Relaxed crystal structures

TaRuH (Pmma), relaxed in r2SCAN+rVV10:
{"group": "Pmma", "cell": {"a": 4.63, "b": 2.964, "c": 4.824}, "sites": [["Ta", "2e", 0.25, 0, 0.2227], ["Ru", "2f", 0.25, 0.5, 0.689], ["H", "2b", 0, 0.5, 0]]}

KTa2AsS2 (P63/mmc), relaxed in r2SCAN+rVV10:
{"group": "P6_3/mmc", "cell": {"a": 3.425, "c": 22.315}, "sites": [["K", "2a", 0, 0, 0], ["Ta", "4e", 0, 0, 0.1741], ["S", "4f", "1/3", "2/3", 0.105], ["As", "2c", "1/3", "2/3", 0.25]]}

RbTa2AsS2 (P63/mmc), relaxed in r2SCAN+rVV10:
{"group": "P6_3/mmc", "cell": {"a": 3.437, "c": 22.915}, "sites": [["Rb", "2a", 0, 0, 0], ["Ta", "4e", 0, 0, 0.1763], ["S", "4f", "1/3", "2/3", 0.1092], ["As", "2c", "1/3", "2/3", 0.25]]}

RbTa2AsS2 (R-3m), no spin, relaxed in r2SCAN+rVV10:
{"group": "R-3m", "cell": {"a": 3.412, "c": 34.807}, "sites": [["Rb", "3a", 0, 0, 0], ["As", "3b", 0, 0, 0.5], ["Ta", "6c", 0, 0, 0.116], ["S", "6c", 0, 0, 0.4054]]}

RbTa2AsS2 (P63/mmc), no spin, relaxed in r2SCAN+rVV10:
{"group": "P6_3/mmc", "cell": {"a": 3.45, "c": 22.663}, "sites": [["Rb", "2a", 0, 0, 0], ["Ta", "4f", "2/3", "1/3", 0.1756], ["S", "4f", "1/3", "2/3", 0.1083], ["As", "2c", "1/3", "2/3", 0.25]]}

RbTa2PS2 (P63/mmc), relaxed in r2SCAN+rVV10:
{"group": "P6_3/mmc", "cell": {"a": 3.409, "c": 22.467}, "sites": [["Rb", "2a", 0, 0, 0], ["Ta", "4f", "2/3", "1/3", 0.1789], ["S", "4f", "1/3", "2/3", 0.1098], ["P", "2c", "1/3", "2/3", 0.25]]}

RbTa2AsS2 (P63/mmc), relaxed in r2SCAN+rVV10:
{"group": "P6_3/mmc", "cell": {"a": 3.45, "c": 22.663}, "sites": [["Rb", "2a", 0, 0, 0], ["Ta", "4f", "2/3", "1/3", 0.1756], ["S", "4f", "1/3", "2/3", 0.1083], ["As", "2c", "1/3", "2/3", 0.25]]}

RbTa2PSe2 (P63/mmc), relaxed in r2SCAN+rVV10:
{"group": "P6_3/mmc", "cell": {"a": 3.485, "c": 23.317}, "sites": [["Rb", "2a", 0, 0, 0], ["Ta", "4f", "2/3", "1/3", 0.1828], ["Se", "4f", "1/3", "2/3", 0.1109], ["P", "2c", "1/3", "2/3", 0.25]]}

Ta2Si (I4/mcm), relaxed in r2SCAN+rVV10:
{"group": "I4/mcm", "cell": {"a": 6.156, "c": 5.036}, "sites": [["Ta", "8h", 0.1634, 0.6634, 0], ["Si", "4a", 0, 0, 0.25]]}

Rb2Ta3S6 (P-62m), no spin, relaxed in r2SCAN+rVV10:
{"group": "P-62m", "cell": {"a": 5.872, "c": 8.097}, "sites": [["Rb", "2d", "1/3", "2/3", 0.5], ["Ta", "3f", 0.3379, 0, 0], ["S", "6i", 0.6719, 0, 0.1887]]}
